Relaxed surfaces of Hf4N5 (I4/m)

Miller indices refer to the conventional cell with roughly a = 7.1 Å, c = 4.5 Å. A slab's termination, or an adsorbate's site, needn't be the most stable one. Unless it was free, the lattice is the bulk crystal's, which may come from another functional.

A (001) slab (16 Hf and 20 N atoms), relaxed in r2SCAN:
36
Lattice="7.1528 0 0 0 7.1528 0 0 0 21.6211" pbc="T T F"
N 3.576 3.576 7.301
N 2.333 0.774 7.565
Hf 4.346 1.446 7.586
N 6.378 2.333 7.565
Hf 1.446 2.807 7.586
Hf 5.707 4.346 7.586
N 0.774 4.82 7.565
Hf 2.807 5.707 7.586
N 4.82 6.378 7.565
Hf 2.05 0.718 9.727
N 4.343 1.328 9.667
Hf 6.435 2.05 9.727
N 1.328 2.81 9.667
N 5.825 4.343 9.667
Hf 0.718 5.103 9.727
N 2.81 5.825 9.667
Hf 5.103 6.435 9.727
N 0 0 9.766
Hf 4.295 1.526 11.894
Hf 1.526 2.858 11.894
N 3.576 3.576 11.855
Hf 5.627 4.295 11.894
Hf 2.858 5.627 11.894
N 2.248 0.767 11.954
N 6.386 2.248 11.954
N 0.767 4.904 11.954
N 4.904 6.386 11.954
Hf 2.13 0.769 14.035
Hf 6.384 2.13 14.035
Hf 0.769 5.023 14.035
Hf 5.023 6.384 14.035
N 4.351 1.243 14.056
N 1.243 2.802 14.056
N 5.909 4.351 14.056
N 2.802 5.909 14.056
N 0 0 14.32

A (001) slab with H added as an adsorbate (1 H, 16 Hf and 20 N atoms), relaxed in r2SCAN with the first 18 atoms held:
37
Lattice="7.1528 0 0 0 7.1528 0 0 0 21.6211" pbc="T T F"
N 3.576 3.576 6.051
N 2.333 0.774 6.315
Hf 4.346 1.446 6.336
N 6.378 2.333 6.315
Hf 1.446 2.807 6.336
Hf 5.707 4.346 6.336
N 0.774 4.82 6.315
Hf 2.807 5.707 6.336
N 4.82 6.378 6.315
N 4.343 1.328 8.417
N 1.328 2.809 8.417
N 5.825 4.343 8.417
N 2.809 5.825 8.417
N 0 0 8.516
Hf 2.05 0.718 8.477
Hf 6.435 2.05 8.477
Hf 0.718 5.103 8.477
Hf 5.103 6.435 8.477
N 2.286 0.805 10.622
N 3.568 3.585 10.632
Hf 5.612 4.293 10.647
Hf 4.271 1.496 10.688
N 6.382 2.259 10.705
Hf 1.536 2.819 10.704
N 0.773 4.897 10.706
Hf 2.836 5.656 10.669
N 4.891 6.382 10.716
N 4.417 1.25 12.786
Hf 6.361 2.15 12.807
N 1.232 2.798 12.797
N 5.908 4.356 12.804
Hf 0.761 5.049 12.796
N 2.78 5.945 12.782
Hf 5.005 6.385 12.809
Hf 2.082 0.785 13.126
N 0.009 7.147 13.095
H 2.365 0.863 14.971

A (001) slab with H added as an adsorbate (1 H, 16 Hf and 20 N atoms), relaxed in r2SCAN with the first 18 atoms held:
37
Lattice="7.1528 0 0 0 7.1528 0 0 0 21.6211" pbc="T T F"
N 3.576 3.576 6.051
N 2.333 0.774 6.315
Hf 4.346 1.446 6.336
N 6.378 2.333 6.315
Hf 1.446 2.807 6.336
Hf 5.707 4.346 6.336
N 0.774 4.82 6.315
Hf 2.807 5.707 6.336
N 4.82 6.378 6.315
N 4.343 1.328 8.417
N 1.328 2.809 8.417
N 5.825 4.343 8.417
N 2.809 5.825 8.417
N 0 0 8.516
Hf 2.05 0.718 8.477
Hf 6.435 2.05 8.477
Hf 0.718 5.103 8.477
Hf 5.103 6.435 8.477
N 3.576 3.576 10.611
N 2.282 0.786 10.717
Hf 4.295 1.504 10.659
N 6.402 2.26 10.694
Hf 1.542 2.84 10.675
Hf 5.611 4.313 10.675
N 0.751 4.893 10.694
Hf 2.857 5.649 10.659
N 4.871 6.367 10.717
N 4.451 1.284 12.706
N 2.702 5.869 12.706
Hf 6.41 2.108 12.783
N 1.269 2.776 12.81
N 5.884 4.376 12.81
Hf 0.743 5.045 12.783
Hf 2.19 0.745 12.961
Hf 4.962 6.408 12.961
N 0 0 13.143
H 3.576 0 14.485

A (130) slab with H added as an adsorbate (1 H, 32 Hf and 40 N atoms), relaxed in r2SCAN with the first 36 atoms held:
73
Lattice="8.8281 0 0 2.207 11.3096 0 0 0 22.0599" pbc="T T F"
N 2.207 11.289 6.162
N 6.621 11.289 6.162
N 2.207 2.197 6.437
N 6.621 2.197 6.437
N 4.414 4.299 6.389
N 8.828 4.299 6.389
Hf 2.207 4.671 6.354
Hf 6.621 4.671 6.354
Hf 2.207 8.914 6.405
Hf 6.621 8.914 6.405
N 4.414 9.2 6.45
N 8.828 9.2 6.45
N 2.207 6.76 6.498
N 6.621 6.76 6.498
Hf 4.414 2.193 6.558
Hf 8.828 2.193 6.558
Hf 4.414 11.299 6.567
Hf 8.828 11.299 6.567
N 2.207 4.507 8.416
N 6.621 4.507 8.416
Hf 2.207 6.723 8.545
Hf 6.621 6.723 8.545
N 2.207 8.907 8.473
N 6.621 8.907 8.473
N 4.414 2.349 8.645
N 8.828 2.349 8.645
Hf 4.414 9.026 8.592
Hf 8.828 9.026 8.592
Hf 2.207 2.233 8.721
Hf 6.621 2.233 8.721
Hf 4.414 4.588 8.735
Hf 8.828 4.588 8.735
N 4.414 11.301 8.657
N 8.828 11.301 8.657
N 4.414 6.772 8.832
N 8.828 6.772 8.832
N 4.411 9.064 10.724
N 8.832 9.065 10.721
Hf 8.829 2.215 10.843
Hf 4.414 2.263 10.836
N 2.21 2.175 10.909
N 6.619 2.172 10.908
N 4.416 4.529 10.899
N 8.826 4.55 10.886
Hf 4.373 11.245 10.877
Hf 8.869 11.244 10.881
Hf 4.406 6.797 10.97
Hf 8.838 6.799 10.97
Hf 6.619 9.121 11.005
N 4.414 0.006 11.145
N 8.829 0.017 11.103
N 2.209 6.929 11.083
N 6.621 6.941 11.077
Hf 2.209 9.135 11.055
Hf 2.196 2.325 13.008
Hf 6.633 2.317 13.008
Hf 4.423 4.521 12.992
Hf 8.82 4.525 12.977
N 6.62 9.066 13.045
N 2.22 0.223 13.123
N 6.608 0.219 13.12
N 4.415 2.321 13.107
N 8.829 2.358 13.067
N 4.418 6.625 13.093
N 8.825 6.631 13.089
Hf 6.621 6.925 13.148
N 2.21 9.035 13.084
Hf 2.209 6.893 13.164
Hf 6.619 11.16 13.204
N 2.209 4.548 13.389
N 6.62 4.539 13.383
Hf 2.212 11.088 13.429
H 8.827 0.144 15.295

A (130) slab with H added as an adsorbate (1 H, 32 Hf and 40 N atoms), relaxed in r2SCAN with the first 36 atoms held:
73
Lattice="8.8281 0 0 2.207 11.3096 0 0 0 22.0599" pbc="T T F"
N 2.207 11.289 6.162
N 6.621 11.289 6.162
N 2.207 2.197 6.437
N 6.621 2.197 6.437
N 4.414 4.299 6.389
N 8.828 4.299 6.389
Hf 2.207 4.671 6.354
Hf 6.621 4.671 6.354
Hf 2.207 8.914 6.405
Hf 6.621 8.914 6.405
N 4.414 9.2 6.45
N 8.828 9.2 6.45
N 2.207 6.76 6.498
N 6.621 6.76 6.498
Hf 4.414 2.193 6.558
Hf 8.828 2.193 6.558
Hf 4.414 11.299 6.567
Hf 8.828 11.299 6.567
N 2.207 4.507 8.416
N 6.621 4.507 8.416
Hf 2.207 6.723 8.545
Hf 6.621 6.723 8.545
N 2.207 8.907 8.473
N 6.621 8.907 8.473
N 4.414 2.349 8.645
N 8.828 2.349 8.645
Hf 4.414 9.026 8.592
Hf 8.828 9.026 8.592
Hf 2.207 2.233 8.721
Hf 6.621 2.233 8.721
Hf 4.414 4.588 8.735
Hf 8.828 4.588 8.735
N 4.414 11.301 8.657
N 8.828 11.301 8.657
N 4.414 6.772 8.832
N 8.828 6.772 8.832
Hf 4.41 2.299 10.833
Hf 8.828 2.287 10.835
N 4.43 9.057 10.769
N 8.819 9.061 10.757
Hf 4.416 11.239 10.814
Hf 8.823 11.248 10.809
N 2.203 2.174 10.907
N 6.621 2.189 10.909
N 4.395 4.53 10.902
N 8.844 4.531 10.901
Hf 6.626 9.105 10.928
Hf 4.412 6.822 10.963
Hf 8.826 6.823 10.962
Hf 2.203 9.115 10.964
N 4.414 0.019 11.118
N 8.827 0.014 11.132
N 2.207 6.937 11.073
N 6.617 6.916 11.066
Hf 2.189 2.314 12.995
Hf 6.633 2.346 12.992
Hf 4.361 4.522 12.976
Hf 8.873 4.533 12.975
N 4.413 2.297 13.128
N 8.825 2.321 13.119
N 4.418 6.625 13.121
N 8.827 6.63 13.12
Hf 6.605 6.763 13.133
Hf 2.204 6.96 13.139
N 2.189 9.075 13.055
N 6.778 9.075 13.148
N 2.219 0.203 13.165
N 6.616 0.227 13.169
Hf 2.194 11.157 13.187
Hf 6.611 11.286 13.172
H 7.792 9.059 13.341
N 2.207 4.513 13.385
N 6.619 4.56 13.377
